Relaxed surfaces of Hf3NbO (Pm-3m)

Miller indices refer to the conventional cell with roughly a = 4.5 Å. A slab's termination, or an adsorbate's site, needn't be the most stable one. Unless it was free, the lattice is the bulk crystal's, which may come from another functional.

A (100) slab with OH added as an adsorbate (1 H, 12 Hf, 4 Nb and 5 O atoms), relaxed in RPBE with the first 10 atoms held:
22
Lattice="4.4938 4.4938 0 -4.4938 4.4938 0 0 0 21.7408" pbc="T T F"
Hf -2.247 2.247 6.273
Hf 2.247 2.247 6.273
Nb 0 0 6.505
Nb 0 4.494 6.505
O -2.247 2.247 8.497
Hf 0 2.247 8.497
O 2.247 2.247 8.497
Hf -2.247 4.494 8.497
Hf 2.247 4.494 8.497
Hf 0 6.741 8.497
Nb 0 0.02 10.797
Nb 0 4.472 10.777
Hf -2.205 6.737 10.774
Hf 2.205 6.737 10.774
Hf 0 2.709 12.943
Hf -2.713 4.484 13.017
Hf 2.713 4.484 13.017
Hf 0 6.247 13.011
O -2.309 6.673 13.163
O 2.309 6.673 13.163
O 0 8.095 14.341
H 0 7.985 15.307

A (100) slab (12 Hf, 4 Nb and 4 O atoms), relaxed in r2SCAN with the first 10 atoms held:
20
Lattice="4.442 0 0 0 4.442 0 0 0 30.5471" pbc="T T F"
Nb 0 0 11.942
Hf 2.221 2.221 11.942
Hf 2.221 0 14.163
Hf 0 2.221 14.163
O 2.221 2.221 14.163
Nb 0 0 16.384
Hf 2.221 2.221 16.384
Hf 2.221 0 18.605
Hf 0 2.221 18.605
O 2.221 2.221 18.605
Hf 2.221 2.221 7.521
Nb 0 0 7.729
Hf 2.221 0 9.69
Hf 0 2.221 9.69
O 2.221 2.221 9.765
Hf 2.221 2.221 20.807
Nb 0 0 20.9
Hf 2.221 0 22.923
Hf 0 2.221 22.923
O 2.221 2.221 23.231

A (111) slab (18 Hf, 6 Nb and 6 O atoms), relaxed in r2SCAN with the first 10 atoms held:
30
Lattice="6.282 0 0 3.141 5.4404 0 0 0 29.1054" pbc="T T F"
Nb 0 0 12.629
Hf 3.141 0 12.629
Hf 1.57 2.72 12.629
Hf 4.711 2.72 12.629
O 3.141 1.813 13.912
Hf 1.57 0.907 15.194
Hf 4.711 0.907 15.194
Hf 3.141 3.627 15.194
Nb 6.282 3.627 15.194
O 0 0 16.476
Hf 1.602 0.925 7.539
Hf 4.68 0.925 7.539
Hf 3.141 3.59 7.539
Nb 6.282 3.627 7.692
O 0 0 8.78
Nb 3.141 1.813 10.024
Hf 6.282 1.824 10.051
Hf 4.72 4.529 10.051
Hf 7.844 4.529 10.051
O 6.282 3.627 11.375
Nb 3.141 1.813 17.8
Hf 6.282 1.818 17.784
Hf 4.715 4.531 17.784
Hf 7.849 4.531 17.784
O 6.282 3.627 19.072
Nb 0 0 20.02
Hf 4.716 2.723 20.41
Hf 7.848 2.723 20.41
Hf 6.282 5.435 20.41
O 3.141 1.813 21.389

A (221) slab (42 Hf, 14 Nb and 14 O atoms), relaxed in r2SCAN with the first 24 atoms held:
70
Lattice="6.282 0 0 0 18.846 0 0 0 25.3648" pbc="T T F"
Hf 0 7.329 11.202
Nb 3.141 7.329 11.202
Nb 0 16.752 11.202
Hf 3.141 16.752 11.202
O 3.141 0 11.942
Hf 1.57 4.711 11.942
Hf 4.711 4.711 11.942
O 0 9.423 11.942
Hf 1.57 14.134 11.942
Hf 4.711 14.134 11.942
Nb 0 2.094 12.682
Hf 3.141 2.094 12.682
Hf 0 11.517 12.682
Nb 3.141 11.517 12.682
O 3.141 4.188 13.423
Hf 1.57 8.899 13.423
Hf 4.711 8.899 13.423
O 0 13.611 13.423
Hf 1.57 18.322 13.423
Hf 4.711 18.322 13.423
Nb 0 6.282 14.163
Hf 3.141 6.282 14.163
Hf 0 15.705 14.163
Nb 3.141 15.705 14.163
O 0.09 15.835 7.737
Hf 4.098 1.446 8.045
Hf 0.897 10.856 8.052
Hf 6.192 17.817 8.24
Hf 3.137 8.456 8.288
Nb 0.185 8.248 8.43
Nb 3.33 17.729 8.481
O 6.177 1.113 8.903
O 3.029 10.539 8.9
Hf 1.575 15.09 8.925
Hf 4.75 15.194 8.932
Hf 4.703 5.745 9.009
Hf 1.633 5.822 9.044
Hf 0.058 3.075 9.736
Hf 3.202 12.514 9.701
Nb 3.243 3.234 9.901
Nb 0.095 12.626 9.943
Hf 1.793 0.555 10.136
Hf 4.933 9.986 10.18
O 0.03 5.205 10.444
O 3.179 14.635 10.452
Hf 4.898 0.448 10.638
Hf 1.739 9.875 10.629
Hf 4.88 3.736 14.735
Hf 1.757 13.163 14.727
O 3.171 8.406 14.921
O 0.038 17.822 14.913
Hf 1.792 3.625 15.185
Hf 4.934 13.056 15.228
Nb 3.236 0.985 15.422
Nb 0.102 10.377 15.464
Hf 3.199 10.536 15.629
Hf 0.061 1.097 15.664
Hf 4.774 7.789 16.321
Hf 1.562 7.866 16.355
Hf 1.609 17.263 16.433
Hf 4.716 17.367 16.44
O 6.17 3.072 16.465
O 3.036 12.498 16.462
Nb 3.326 5.363 16.935
Nb 0.189 14.728 16.884
Hf 6.278 5.155 17.077
Hf 3.051 14.64 17.125
Hf 4.038 2.755 17.313
Hf 0.957 12.165 17.32
O 3.231 16.622 17.628

A (311) slab (48 Hf, 16 Nb and 16 O atoms), relaxed in r2SCAN with the first 22 atoms held:
80
Lattice="10.8807 0 0 -3.6269 12.0291 0 0 0 25.7146" pbc="T T F"
O 0 0 11.518
O -1.813 6.015 11.518
Nb 3.627 1.094 12.188
Hf 9.067 1.094 12.188
Hf 2.72 4.101 12.188
Hf 8.161 4.101 12.188
Nb 1.813 7.108 12.188
Hf 7.254 7.108 12.188
Hf 0.907 10.115 12.188
Hf 6.347 10.115 12.188
O 7.254 2.187 12.857
O 5.44 8.202 12.857
Hf 0.907 0.273 13.527
Hf 6.347 0.273 13.527
Nb 0 3.281 13.527
Hf 5.44 3.281 13.527
Hf -0.907 6.288 13.527
Hf 4.534 6.288 13.527
Nb -1.813 9.295 13.527
Hf 3.627 9.295 13.527
O 3.627 4.374 14.197
O 1.813 10.389 14.197
O 5.251 11.425 7.732
Hf 0.807 3.53 8.338
Hf -0.996 9.533 8.338
Nb 1.921 0.577 8.457
Hf 7.451 0.614 8.514
Hf 6.577 3.632 8.541
Nb 0.081 6.588 8.492
Hf 5.67 6.62 8.539
Hf 4.733 9.62 8.513
O 5.51 1.68 8.729
O 3.701 7.66 8.73
Hf 3.659 2.7 9.431
Hf 2.724 5.787 9.434
Hf 8.431 5.823 9.402
Hf 6.601 11.831 9.352
Hf 1.839 8.692 9.453
Hf 0.899 11.819 9.451
Nb 9.115 2.766 9.684
Nb 7.308 8.747 9.679
O 1.884 3.846 10.183
O 0.071 9.866 10.18
Hf 0.961 1.922 10.891
Hf 6.251 1.899 10.932
Hf 0.058 4.937 10.918
Nb 5.443 4.921 10.882
Hf -0.858 7.949 10.917
Hf 4.444 7.887 10.932
Nb 3.613 10.931 10.89
Hf -1.77 10.952 10.889
Hf 2.671 2.44 14.798
Hf 8.25 2.502 14.783
Hf 1.755 5.452 14.796
Nb 7.252 5.468 14.833
Hf 0.852 8.467 14.823
Hf 6.443 8.49 14.782
Hf -0.043 11.466 14.825
Nb 5.454 11.487 14.825
O 1.742 0.522 15.534
O -0.07 6.543 15.531
Nb 5.386 1.642 16.036
Nb 3.579 7.623 16.031
Hf -0.025 1.697 16.261
Hf -0.91 4.602 16.28
Hf 4.264 4.566 16.312
Hf -1.846 7.689 16.283
Hf -2.713 10.599 16.264
Hf 2.466 10.586 16.362
O 8.993 2.729 16.985
O 7.184 8.709 16.985
Hf 7.961 0.769 17.202
Nb 1.733 3.801 17.222
Hf 7.024 3.769 17.176
Hf 6.118 6.757 17.174
Hf 5.243 9.774 17.2
Nb -0.107 9.812 17.258
Hf 2.81 0.856 17.376
Hf 1.006 6.859 17.376
O 3.816 10.993 17.983

A (310) slab (24 Hf, 8 Nb and 8 O atoms), relaxed in r2SCAN with the first 15 atoms held:
40
Lattice="4.442 0 0 0 14.047 0 0 0 26.9399" pbc="T T F"
Hf 2.221 6.321 11.714
Hf 2.221 13.345 11.714
Hf 0 4.214 12.416
O 2.221 4.214 12.416
Nb 0 11.238 12.416
Hf 2.221 2.107 13.119
Hf 2.221 9.131 13.119
Hf 0 0 13.821
O 2.221 0 13.821
Nb 0 7.023 13.821
Hf 2.221 4.916 14.523
Hf 2.221 11.94 14.523
Nb 0 2.809 15.226
Hf 0 9.833 15.226
O 2.221 9.833 15.226
Hf 2.221 11.332 7.67
Nb 0 9.768 8.548
Hf 2.221 0.734 9.047
Hf 2.221 7.738 8.95
O 2.221 12.649 9.475
Hf 0 12.595 9.642
Nb 0 5.73 9.8
Hf 2.221 3.584 10.31
Hf 2.221 10.543 10.454
Nb 0 1.465 10.876
Hf 0 8.396 11.047
O 2.221 8.434 11.069
Hf 2.221 0.73 15.865
Hf 2.221 7.671 16.025
Hf 0 5.582 16.556
Nb 0 12.676 16.632
O 2.221 5.583 16.749
Hf 2.221 3.454 17.178
Hf 2.221 10.41 17.372
Hf 0 1.386 17.838
Nb 0 8.635 17.872
O 2.221 1.477 18.157
Hf 2.221 13.307 18.462
Hf 0 11.179 19.212
O 2.221 11.458 19.413

A (311) slab (24 Hf, 8 Nb and 8 O atoms), relaxed in r2SCAN with the first 15 atoms held:
40
Lattice="6.282 0 0 3.141 10.4175 0 0 0 26.3843" pbc="T T F"
Hf 1.57 4.262 11.518
Hf 4.711 4.262 11.518
Hf 3.141 9.47 11.518
Nb 6.282 9.47 11.518
O 3.141 2.841 12.188
Hf 1.57 1.421 12.857
Hf 4.711 1.421 12.857
Nb 3.141 6.629 12.857
Hf 6.282 6.629 12.857
O 0 0 13.527
Hf 3.141 3.788 14.197
Nb 6.282 3.788 14.197
Hf 4.711 8.997 14.197
Hf 7.852 8.997 14.197
O 6.282 7.576 14.866
Hf 3.141 7.417 7.681
Nb 6.282 7.553 7.834
Hf 4.755 9.871 8.841
Hf 7.809 9.871 8.841
Hf 6.282 4.806 8.883
Nb 3.141 4.863 9.047
O 3.141 8.533 9.545
Hf 3.141 1.901 10.137
Nb 6.282 1.936 10.234
Hf 4.718 7.11 10.253
Hf 7.846 7.11 10.253
O 6.282 5.675 10.913
Hf 6.282 0.953 15.449
Nb 3.141 0.95 15.491
Hf 4.693 6.102 15.53
Hf 7.871 6.102 15.53
O 3.141 4.711 16.355
Nb 3.141 8.685 16.635
Hf 1.571 3.205 16.701
Hf 4.711 3.205 16.701
Hf 6.282 8.371 16.971
O 6.282 1.956 17.612
Hf 1.572 0.346 17.935
Hf 4.71 0.346 17.935
O 6.282 9.639 18.646

A (211) slab (18 Hf, 6 Nb and 6 O atoms), relaxed in r2SCAN with the first 13 atoms held:
30
Lattice="6.282 0 0 0 7.6938 0 0 0 25.8807" pbc="T T F"
Hf 0 0 11.127
Nb 3.141 0 11.127
O 3.141 3.847 11.127
Hf 1.57 2.565 12.034
Hf 4.711 2.565 12.034
O 0 1.282 12.94
Nb 0 5.129 12.94
Hf 3.141 5.129 12.94
Hf 1.57 0 13.847
Hf 4.711 0 13.847
Hf 0 2.565 14.754
Nb 3.141 2.565 14.754
O 3.141 6.412 14.754
Hf 0 5.03 7.679
Nb 3.141 5.206 7.794
Hf 1.625 7.632 8.419
Hf 4.657 7.632 8.419
Hf 3.141 2.597 9.249
O 0 6.429 9.34
Nb 0 2.631 9.392
Hf 1.576 5.126 10.258
Hf 4.706 5.126 10.258
Hf 1.56 5.057 15.666
Hf 4.722 5.057 15.666
Nb 0 0.087 16.309
O 0 3.835 16.682
Hf 3.141 7.548 16.685
Hf 1.574 2.348 17.266
Hf 4.708 2.348 17.266
O 3.141 1.357 18.157

A (211) slab (18 Hf, 6 Nb and 6 O atoms), relaxed in r2SCAN with the first 10 atoms held:
30
Lattice="6.282 0 0 0 7.6938 0 0 0 24.974" pbc="T T F"
Hf 1.57 2.565 11.127
Hf 4.711 2.565 11.127
O 0 1.282 12.034
Nb 0 5.129 12.034
Hf 3.141 5.129 12.034
Hf 1.57 0 12.94
Hf 4.711 0 12.94
Hf 0 2.565 13.847
Nb 3.141 2.565 13.847
O 3.141 6.412 13.847
Hf 1.602 0.254 7.824
Hf 4.68 0.254 7.824
Hf 3.141 2.762 8.294
O 0 6.424 8.326
Nb 0 2.497 8.598
Hf 1.566 5.225 9.317
Hf 4.716 5.225 9.317
O 3.141 3.865 10.202
Nb 3.141 0.017 10.275
Hf 0 7.668 10.305
Hf 1.58 5.116 14.724
Hf 4.702 5.116 14.724
Nb 0 7.622 15.517
O 0 3.823 15.63
Hf 3.141 7.63 15.799
Hf 1.591 2.62 16.656
Hf 4.691 2.62 16.656
O 3.141 1.411 17.24
Nb 3.141 5.066 17.159
Hf 0 5.228 17.303

A (211) slab (36 Hf, 12 Nb and 12 O atoms), relaxed in r2SCAN with the first 24 atoms held:
60
Lattice="6.282 0 0 0 15.3877 0 0 0 25.8807" pbc="T T F"
Hf 1.57 2.565 11.127
Hf 4.711 2.565 11.127
Hf 1.57 10.258 11.127
Hf 4.711 10.258 11.127
O 0 1.282 12.034
Nb 0 5.129 12.034
Hf 3.141 5.129 12.034
O 0 8.976 12.034
Nb 0 12.823 12.034
Hf 3.141 12.823 12.034
Hf 1.57 0 12.94
Hf 4.711 0 12.94
Hf 1.57 7.694 12.94
Hf 4.711 7.694 12.94
Hf 0 2.565 13.847
Nb 3.141 2.565 13.847
O 3.141 6.412 13.847
Hf 0 10.258 13.847
Nb 3.141 10.258 13.847
O 3.141 14.105 13.847
Hf 1.57 5.129 14.754
Hf 4.711 5.129 14.754
Hf 1.57 12.823 14.754
Hf 4.711 12.823 14.754
Hf 1.598 0.278 7.885
Hf 4.684 0.278 7.885
Hf 3.141 2.812 8.295
O 0 14.128 8.304
Nb 0 2.503 8.628
O 0 6.326 8.611
Hf 3.141 10.165 8.565
Nb 0 10.348 8.675
Hf 1.521 12.792 9.232
Hf 4.761 12.792 9.232
Hf 1.597 5.28 9.321
Hf 4.685 5.28 9.321
Hf 0 7.826 10.069
O 3.141 3.856 10.218
O 3.141 11.587 10.218
Hf 0 15.289 10.333
Nb 3.141 15.382 10.296
Nb 3.141 7.739 10.374
Hf 3.141 7.792 15.548
Nb 0 15.343 15.506
Nb 0 7.699 15.585
O 0 3.838 15.663
O 0 11.494 15.663
Hf 3.141 15.255 15.812
Hf 1.544 2.414 16.559
Hf 4.738 2.414 16.559
Hf 1.62 10.29 16.648
Hf 4.662 10.29 16.648
Nb 3.141 12.733 17.206
O 3.141 1.368 17.269
Nb 3.141 5.191 17.253
Hf 0 12.917 17.316
Hf 0 4.882 17.585
O 3.141 8.953 17.577
Hf 1.543 7.416 17.996
Hf 4.739 7.416 17.996

A (111) slab (36 Hf, 12 Nb and 12 O atoms), relaxed in r2SCAN with the first 22 atoms held:
60
Lattice="6.282 0 0 0 10.8807 0 0 0 30.3877" pbc="T T F"
O 0 3.627 12.629
O 3.141 9.067 12.629
Hf 0 1.813 13.912
Nb 3.141 1.813 13.912
Hf 1.57 4.534 13.912
Hf 4.711 4.534 13.912
Nb 0 7.254 13.912
Hf 3.141 7.254 13.912
Hf 1.57 9.974 13.912
Hf 4.711 9.974 13.912
O 0 0 15.194
O 3.141 5.44 15.194
Hf 1.57 0.907 16.476
Hf 4.711 0.907 16.476
Nb 0 3.627 16.476
Hf 3.141 3.627 16.476
Hf 1.57 6.347 16.476
Hf 4.711 6.347 16.476
Hf 0 9.067 16.476
Nb 3.141 9.067 16.476
O 3.141 1.813 17.758
O 0 7.254 17.758
O 0 0.015 7.702
Hf 1.568 0.911 8.687
Hf 4.714 0.911 8.687
Hf 3.141 3.64 8.765
Hf 1.594 6.344 8.817
Hf 4.688 6.344 8.817
Hf 0 9.114 8.769
Nb 0 3.674 9.002
Nb 3.141 9.043 9.054
O 3.141 1.81 10.027
O 0 7.264 10.054
Hf 1.564 2.723 11.306
Hf 4.718 2.723 11.306
Hf 0 5.442 11.346
Nb 3.141 5.441 11.262
Hf 1.57 8.162 11.344
Hf 4.712 8.162 11.344
Nb 0 10.873 11.306
Hf 3.141 10.876 11.299
Hf 1.571 8.159 19.044
Hf 4.711 8.159 19.044
Hf 3.141 10.879 19.042
Nb 0 -0.001 19.126
Hf 1.577 2.717 19.082
Hf 4.705 2.717 19.082
Hf 0 5.445 19.089
Nb 3.141 5.448 19.081
O 3.141 9.057 20.334
O 0 3.63 20.361
Nb 0 7.278 21.334
Nb 3.141 1.766 21.385
Hf 0 1.801 21.623
Hf 3.141 7.207 21.618
Hf 1.547 9.977 21.571
Hf 4.735 9.977 21.571
Hf 1.573 4.529 21.7
Hf 4.709 4.529 21.7
O 3.141 5.426 22.685

A (310) slab (48 Hf, 16 Nb and 16 O atoms), relaxed in r2SCAN with the first 24 atoms held:
80
Lattice="8.8841 0 0 0 14.047 0 0 0 26.2376" pbc="T T F"
Hf 2.221 6.321 11.714
Hf 6.663 6.321 11.714
Hf 2.221 13.345 11.714
Hf 6.663 13.345 11.714
Hf 0 4.214 12.416
O 2.221 4.214 12.416
Hf 4.442 4.214 12.416
O 6.663 4.214 12.416
Nb 0 11.238 12.416
Nb 4.442 11.238 12.416
Hf 2.221 2.107 13.119
Hf 6.663 2.107 13.119
Hf 2.221 9.131 13.119
Hf 6.663 9.131 13.119
Hf 0 0 13.821
O 2.221 0 13.821
Hf 4.442 0 13.821
O 6.663 0 13.821
Nb 0 7.023 13.821
Nb 4.442 7.023 13.821
Hf 2.221 4.916 14.523
Hf 6.663 4.916 14.523
Hf 2.221 11.94 14.523
Hf 6.663 11.94 14.523
Hf 2.221 4.922 7.742
Hf 2.221 11.455 7.703
O 2.221 2.792 8.083
O 6.663 2.68 8.192
Hf 4.513 2.911 8.393
Hf 8.813 2.911 8.393
Nb 0.103 9.777 8.52
Nb 4.339 9.777 8.52
Hf 2.221 7.856 8.933
Hf 2.221 0.784 8.992
Hf 6.663 7.623 8.964
Hf 6.663 0.813 9.203
O 2.221 12.673 9.523
O 6.663 12.709 9.508
Hf 4.463 12.585 9.601
Hf 8.863 12.585 9.601
Nb 0.123 5.653 9.652
Nb 4.319 5.653 9.652
Hf 6.663 3.752 10.227
Hf 6.663 10.544 10.152
Hf 2.221 3.506 10.347
Hf 2.221 10.546 10.469
Nb 0.026 1.415 10.969
Nb 4.416 1.415 10.969
Hf 4.458 8.428 11.015
O 6.663 8.445 11.034
Hf 8.869 8.428 11.015
O 2.221 8.409 11.083
Hf 0.016 9.833 15.222
O 2.221 9.816 15.204
Hf 4.426 9.833 15.222
O 6.663 9.852 15.154
Nb 4.469 2.799 15.269
Nb 8.858 2.799 15.269
Hf 6.663 7.715 15.768
Hf 6.663 0.708 15.891
Hf 2.221 0.463 16.011
Hf 2.221 7.717 16.086
Hf 0.021 5.676 16.637
Hf 4.421 5.676 16.637
Nb 4.565 12.608 16.586
Nb 8.761 12.608 16.586
O 2.221 5.552 16.729
O 6.663 5.588 16.715
Hf 2.221 3.401 17.035
Hf 6.663 3.431 17.246
Hf 6.663 10.405 17.304
Hf 2.221 10.638 17.273
Nb 4.545 8.484 17.717
Nb 8.781 8.484 17.717
Hf 0.071 1.303 17.844
Hf 4.371 1.303 17.844
O 2.221 1.534 18.046
O 6.663 1.422 18.154
Hf 6.663 6.806 18.535
Hf 6.663 13.339 18.495
